Relaxed structures: P63/mmc TaS2(0001) on Pnnm CuSe2(001)

13 cells of TaS2(0001) on 4 of CuSe2(001), with [52-70] along [210]; the film is strained by +3.5% and −3.5% in the plane and +0.1% along its normal. The learned potential PET-MAD placed the film on the substrate, for up to three pairs of terminations. DFT then relaxed up to 6 Å on each side of the interface, with the rest of the substrate held and the rest of the film rigid, and the same atoms of each slab alone.

The interface (28 Cu, 52 S, 56 Se and 26 Ta atoms), relaxed in r2SCAN+rVV10:
162
Lattice="10.012 6.1953 0 -10.012 6.1953 0 0 0 38.4" pbc="T T F"
Se 0.847 2.285 7.628
Se -5.858 3.902 7.629
Se -0.852 3.902 7.629
Se 4.154 3.902 7.629
Se -4.159 8.481 7.628
Se 0.847 8.481 7.628
Se 5.853 8.481 7.628
Se -0.852 10.097 7.629
Cu -5.009 6.189 8.108
Cu -0.003 6.189 8.108
Cu 5.003 6.189 8.108
Cu -0.003 12.384 8.108
Cu -2.504 3.098 9.405
Cu 2.502 3.098 9.405
Cu -2.504 9.293 9.405
Cu 2.502 9.293 9.405
Se -8.389 5.413 9.619
Se -3.383 5.413 9.619
Se 1.623 5.413 9.619
Se 6.629 5.413 9.619
Se -6.633 6.971 9.619
Se -1.627 6.971 9.619
Se 3.379 6.971 9.619
Se 8.385 6.971 9.619
Se 0.928 2.388 11.395
Se -5.934 3.802 11.393
Se -0.928 3.802 11.393
Se 4.078 3.803 11.393
Cu -5.008 6.194 11.403
Cu -0.002 6.194 11.403
Cu 5.004 6.194 11.403
Cu 10.01 6.194 11.403
Se -4.077 8.583 11.395
Se 0.929 8.583 11.395
Se 5.934 8.583 11.395
Se -0.928 9.998 11.393
Cu -2.503 3.098 13.264
Cu 2.503 3.098 13.264
Se -8.44 5.489 13.264
Se -3.434 5.489 13.264
Se 1.572 5.489 13.264
Se 6.578 5.489 13.264
Se -6.578 6.902 13.264
Se -1.572 6.902 13.264
Se 3.434 6.902 13.264
Se 8.44 6.902 13.264
Cu -2.503 9.293 13.264
Cu 2.503 9.293 13.264
Se 0.944 2.4 15.115
Se -5.938 3.824 15.139
Se -0.92 3.821 15.071
Se 4.066 3.807 15.137
Cu 4.972 6.185 15.149
Se -4.079 8.583 15.122
Se 0.919 8.569 15.081
Se 5.908 8.568 15.127
Se -0.94 9.989 15.099
Cu -10.009 6.195 15.158
Cu -4.999 6.208 15.152
Cu 0.003 6.192 15.233
Cu -2.506 3.092 16.927
Se 6.612 5.45 16.9
Se -3.347 5.469 16.932
Se -6.62 6.94 16.943
Se 3.318 6.917 16.941
Se 8.404 6.941 16.942
Cu 2.449 3.115 17.039
Se -8.413 5.449 16.956
Cu -2.471 9.284 16.996
Cu 2.491 9.29 16.984
Se -1.523 6.923 17.113
Se 1.492 5.468 17.152
Cu -4.98 6.188 18.521
Cu 4.974 6.167 18.481
Cu -0.007 0.003 18.594
Se -5.847 3.848 18.739
Se -0.889 3.862 18.682
Se -4.13 8.522 18.712
Se 5.875 8.507 18.719
Se 0.845 8.557 18.721
Se 0.825 2.3 18.802
Se 4.122 3.834 18.761
Se -0.883 10.111 18.76
Cu -0.083 6.23 19.102
S -0.247 6.23 21.524
S 2.055 3.844 21.616
S -3.371 5.234 21.599
S 2.841 7.184 21.612
S -5.68 7.632 21.628
S -2.558 8.618 21.625
S -1.063 2.837 21.679
S -6.436 4.333 21.734
S 5.147 4.807 21.656
S 8.206 5.76 21.673
S -8.742 6.656 21.671
S 5.896 8.117 21.739
S 0.51 9.597 21.712
Ta 0.23 4.294 23.149
Ta -2.117 6.701 23.116
Ta -0.538 0.99 23.242
Ta 2.524 1.954 23.186
Ta -2.84 3.382 23.238
Ta 3.316 5.281 23.19
Ta -5.134 5.786 23.22
Ta 1.028 7.677 23.162
Ta 4.056 8.607 23.246
Ta -4.388 9.071 23.176
Ta -1.326 10.045 23.234
Ta 6.393 6.219 23.253
Ta 1.759 10.976 23.283
S -0.276 6.216 24.632
S 2.031 3.845 24.725
S -3.323 5.285 24.746
S -5.676 7.663 24.742
S -2.586 8.562 24.731
S -1.024 2.895 24.774
S -6.399 4.321 24.797
S 5.112 4.758 24.756
S 8.213 5.734 24.791
S -8.726 6.71 24.779
S 2.792 7.146 24.751
S 5.891 8.124 24.796
S 0.49 9.512 24.791
S -2.209 1.374 27.722
S 0.871 2.327 27.722
S 3.952 3.28 27.722
S -4.52 3.756 27.722
S -1.439 4.709 27.722
S 1.642 5.663 27.722
S -6.83 6.139 27.722
S 4.722 6.616 27.722
S -3.75 7.092 27.722
S -0.669 8.045 27.722
S 2.412 8.998 27.722
S -2.979 10.428 27.722
S 0.101 11.381 27.722
Ta -0.391 0.881 29.268
Ta 2.689 1.834 29.268
Ta -2.702 3.264 29.268
Ta 0.379 4.217 29.268
Ta 3.459 5.17 29.268
Ta -5.012 5.647 29.268
Ta 6.54 6.123 29.268
Ta -1.932 6.6 29.268
Ta 1.149 7.553 29.268
Ta 4.23 8.506 29.268
Ta -4.242 8.983 29.268
Ta -1.161 9.936 29.268
Ta 1.919 10.889 29.268
S -2.211 1.375 30.827
S 0.869 2.328 30.827
S 3.95 3.281 30.827
S -4.522 3.758 30.827
S -1.441 4.711 30.827
S 1.64 5.664 30.827
S -6.832 6.141 30.827
S 4.72 6.617 30.827
S -3.751 7.094 30.827
S -0.671 8.047 30.827
S 2.41 9 30.827
S -2.981 10.43 30.827
S 0.099 11.383 30.827

The strained slab of P63/mmc TaS2(0001) alone (52 S and 26 Ta atoms), relaxed in r2SCAN+rVV10:
78
Lattice="10.012 6.1953 0 -10.012 6.1953 0 0 0 22.4" pbc="T T F"
S -1.023 2.865 6.598
S 2.058 3.819 6.598
S -6.414 4.295 6.598
S 5.138 4.772 6.598
S -3.333 5.248 6.598
S 8.219 5.725 6.598
S -0.253 6.201 6.598
S -8.724 6.678 6.598
S 2.828 7.154 6.598
S -5.644 7.631 6.598
S 5.909 8.108 6.598
S -2.563 8.584 6.598
S 0.518 9.537 6.598
Ta -0.528 0.973 8.157
Ta 2.553 1.926 8.157
Ta -2.838 3.356 8.157
Ta 0.242 4.309 8.157
Ta 3.323 5.262 8.157
Ta -5.149 5.738 8.157
Ta 6.404 6.215 8.157
Ta -2.068 6.691 8.157
Ta 1.012 7.645 8.157
Ta 4.093 8.598 8.157
Ta -4.379 9.074 8.157
Ta -1.298 10.027 8.157
Ta 1.783 10.981 8.157
S -1.022 2.867 9.709
S 2.058 3.82 9.709
S -6.414 4.296 9.709
S 5.139 4.773 9.709
S -3.333 5.249 9.709
S 8.219 5.726 9.709
S -0.252 6.203 9.709
S -8.724 6.679 9.709
S 2.828 7.156 9.709
S -5.643 7.632 9.709
S 5.909 8.109 9.709
S -2.563 8.585 9.709
S 0.518 9.539 9.709
S 0.837 2.323 12.684
S 3.918 3.277 12.684
S -4.554 3.753 12.684
S -1.473 4.706 12.684
S 1.607 5.659 12.684
S -6.864 6.136 12.684
S 4.688 6.612 12.684
S -3.784 7.089 12.684
S 7.769 7.566 12.684
S -0.703 8.042 12.684
S 2.377 8.995 12.684
S -3.014 10.425 12.684
S 0.067 11.378 12.684
Ta -0.425 0.878 14.23
Ta 2.655 1.831 14.23
Ta -2.736 3.261 14.23
Ta 0.345 4.214 14.23
Ta 3.425 5.167 14.23
Ta -5.046 5.644 14.23
Ta 6.506 6.12 14.23
Ta -1.966 6.597 14.23
Ta 1.115 7.55 14.23
Ta 4.195 8.503 14.23
Ta -4.276 8.98 14.23
Ta -1.196 9.933 14.23
Ta 1.885 10.886 14.23
S 0.835 2.325 15.789
S 3.916 3.278 15.789
S -4.556 3.755 15.789
S -1.475 4.708 15.789
S 1.605 5.661 15.789
S -6.866 6.138 15.789
S 4.686 6.614 15.789
S -3.786 7.091 15.789
S 7.767 7.567 15.789
S -0.705 8.044 15.789
S 2.376 8.997 15.789
S -3.015 10.427 15.789
S 0.065 11.38 15.789
